Relaxed structures: MnPt3Sb8

Films of MnPt3Sb8 with (0001) faces were cut to different thicknesses. Each has the bulk's composition, and bare surfaces. Indices refer to the conventional cell of the ordered crystal (R-3). On the cubic axes of the simpler crystal in which Mn and Pt aren't told apart, (0001) is of the type {111}. The in-plane lattice was held at the bulk's, and all atoms relaxed.

The (0001) surface of MnPt3Sb8 (R-3), 3.7 Å film, spin-polarized, not the ground state, relaxed in PBEsol:
12
Lattice="9.1433 0 0 -4.5716 7.9183 0 0 0 15.7203" pbc="T T F"
Sb 4.572 2.639 6.943
Sb 0 2.645 6.97
Sb -2.281 6.596 6.97
Sb 2.281 6.596 6.97
Pt 2.286 1.32 7.86
Pt 6.857 1.32 7.86
Mn 0 5.279 7.86
Pt 4.572 5.279 7.86
Sb 0 0 8.777
Sb -2.281 3.962 8.75
Sb 2.281 3.962 8.75
Sb 0 7.913 8.75

The (0001) surface of MnPt3Sb8 (R-3), 7.4 Å film, spin-polarized, not the ground state, relaxed in PBEsol:
24
Lattice="9.1433 0 0 -4.5716 7.9183 0 0 0 19.4291" pbc="T T F"
Sb -0.614 2.941 6.772
Sb 2.332 5.917 6.772
Sb -1.718 6.979 6.772
Sb 4.572 2.639 7.398
Mn 0 5.279 7.676
Pt 6.813 1.299 7.963
Pt 2.29 1.369 7.963
Pt 4.612 5.25 7.963
Sb 0 0 8.279
Sb 1.074 3.401 9.168
Sb -2.163 5.287 9.168
Sb 1.089 7.148 9.168
Sb 3.483 0.77 10.261
Sb 6.735 2.631 10.261
Sb 3.497 4.517 10.261
Sb 0 0 11.15
Pt -0.04 2.668 11.466
Pt 2.281 6.549 11.466
Pt -2.241 6.619 11.466
Mn 4.572 2.639 11.753
Sb 0 5.279 12.031
Sb 6.29 0.939 12.657
Sb 2.24 2.002 12.657
Sb 5.185 4.978 12.657

The (0001) surface of MnPt3Sb8 (R-3), 11.1 Å film, spin-polarized, not the ground state, relaxed in PBEsol:
36
Lattice="9.1433 0 0 -4.5716 7.9183 0 0 0 23.1379" pbc="T T F"
Sb -0.279 2.758 6.778
Sb 2.323 6.297 6.778
Sb -2.043 6.781 6.778
Sb 4.572 2.639 7.347
Mn 0 5.279 7.741
Pt 6.856 1.208 7.858
Pt 2.19 1.377 7.858
Pt 4.669 5.333 7.858
Sb 0 0 8.366
Sb 1.153 3.414 9.273
Sb -2.191 5.213 9.273
Sb 1.038 7.209 9.273
Sb 3.36 0.795 10.183
Sb 6.774 2.512 10.183
Sb 3.58 4.61 10.183
Sb 0 0 11.181
Pt 0 2.639 11.569
Mn 4.572 2.639 11.569
Pt -2.286 6.599 11.569
Pt 2.286 6.599 11.569
Sb 0 5.279 11.957
Sb 5.563 0.668 12.955
Sb 2.369 2.766 12.955
Sb 5.783 4.483 12.955
Sb 2.191 0.066 13.865
Sb 7.99 1.865 13.865
Sb 3.533 5.988 13.865
Sb 0 5.279 14.772
Pt -2.19 3.902 15.28
Pt 2.287 4.07 15.28
Pt -0.097 7.864 15.28
Mn 0 0 15.397
Sb 4.572 2.639 15.791
Sb 0.279 2.521 16.359
Sb -2.528 6.416 16.359
Sb 2.249 6.9 16.359
